Trigonal Ag2TeCl6 from first principles

This crystal was built from Ag2TeCl6 (R-3; itself a constructed crystal) by rearranging the Ag and Te atoms into a pattern of space group R3.

r2SCAN+D3(BJ): meta-GGA DFT (VASP), gave the structure
HSE06+D3(BJ): hybrid DFT (VASP), at the r2SCAN+D3(BJ) geometry

Computing times, on virtual CPUs of a shared AMD EPYC server
Method | k-points | One run
r2SCAN+D3(BJ) (VASP) | 3×3×3 | not given
r2SCAN+D3(BJ) (GPAW) | 3×3×3 | 28 min on 8 CPUs
SCAN (VASP) | 3×3×3 | not given
MN12-L (VASP) | 3×3×3 | not given
HSE12s (VASP) | 2×2×2 | not given
HSE06+D3(BJ) (VASP) | 2×2×2 | not given
One run is the wall time to compute the 18-atom cell from scratch, at fixed geometry with those k-points, plus any analysis of its bands, orbitals and charges, which differs between methods.

An atom moved by 2.5 Å as the cell relaxed, so its bonds may not be those that it was built with. A machine-learned potential finds that this structure, once disturbed, distorts and gains at least 10 meV per atom. Spin-orbit coupling is left out of the properties listed below, though the crystal holds Te.

data_Ag2TeCl6
_symmetry_space_group_name_H-M 'R3'
_symmetry_Int_Tables_number 146
_cell_length_a 6.631
_cell_length_b 6.631
_cell_length_c 36.732
_cell_angle_alpha 90
_cell_angle_beta 90
_cell_angle_gamma 120
loop_
_atom_site_label
_atom_site_fract_x
_atom_site_fract_y
_atom_site_fract_z
Cl1 0.3154 0.328 0.2954
Cl2 0.2883 0.3154 0.124
Cl3 0.0245 0.354 0.2167
Cl4 0.3054 0.0025 0.0403
Ag1 0 0 0.4148
Ag2 0 0 0.793
Ag3 0 0 0.1724
Te1 0 0 0.5892
Te2 0 0 0.0048
Ag4 0 0 0.4969

At 0 K, the machine-learned potential PET-OMAD-S+D3(BJ) finds a vibration that is very soft or unstable. In r2SCAN+D3(BJ) another ordering, of space group R-3, lies 45 meV/atom lower.

Band gap (eV): r2SCAN+D3(BJ) gives 1.24, HSE06+D3(BJ) gives 2.03
Formation energy (eV/atom): r2SCAN+D3(BJ) gives −0.646
Volume per atom (Å³): r2SCAN+D3(BJ) gives 25.90
Harmonic-mean hole mass (m_e): r2SCAN+D3(BJ) gives 1.25

In r2SCAN+D3(BJ) the gap is nearly direct in this ordered cell; the valence edge is mainly Ag d and Cl p; the conduction edge is mainly Te p and Cl p.